Relaxed point defects in DyNiGa2 (Cmcm)

Each is one defect in a periodic cell, named by the atoms that it adds and removes. Nearby atoms may have rearranged, and its site needn't be the most stable one. Unless it was free, the lattice is the bulk crystal's, which may come from another functional.

One interstitial H atom (Dy8Ga16HNi8), relaxed in r2SCAN with the lattice free:
33
Lattice="-0.0033 -0.0239 -13.1759 -4.0945 0.0334 19.7627 0.0004 10.0425 -19.7459" pbc="T T T"
Dy -0.029 9.336 -28.008
Ni -0.016 7.94 -24.705
Dy 0 9.346 -21.419
Ga -0.02 6.502 -20.122
Ga -0.123 3.514 -19.44
Ga -2.062 8.597 -19.419
Ni -0.009 7.955 -18.117
Ga -0.02 3.541 -16.837
Ga -2.062 8.589 -16.843
Ga -0.027 6.513 -16.104
Ni -0.025 2.108 -14.83
Ni -2.061 7.155 -14.817
Ga -0.006 6.509 -13.534
Ga -2.06 8.627 -12.818
Dy -0.027 0.721 -11.543
Dy -2.055 5.842 -11.49
Ga -0.009 3.575 -10.255
Ga -2.06 8.653 -10.24
Ni -0.009 2.123 -8.252
Dy -2.066 4.346 -8.272
Ni -2.061 7.178 -8.251
Dy -0.003 0.722 -4.957
Ni -2.057 2.907 -4.926
Dy -2.058 5.768 -4.95
Ga -2.061 1.459 -2.948
Ga -4.092 6.532 -2.927
Dy -2.059 4.321 -1.646
Ga -2.064 1.429 -0.393
H -2.229 4.084 0.524
Ni -2.054 2.954 1.602
Ga -2.063 1.523 3.645
Ga -2.065 1.477 6.216
Ga -4.012 3.568 6.923
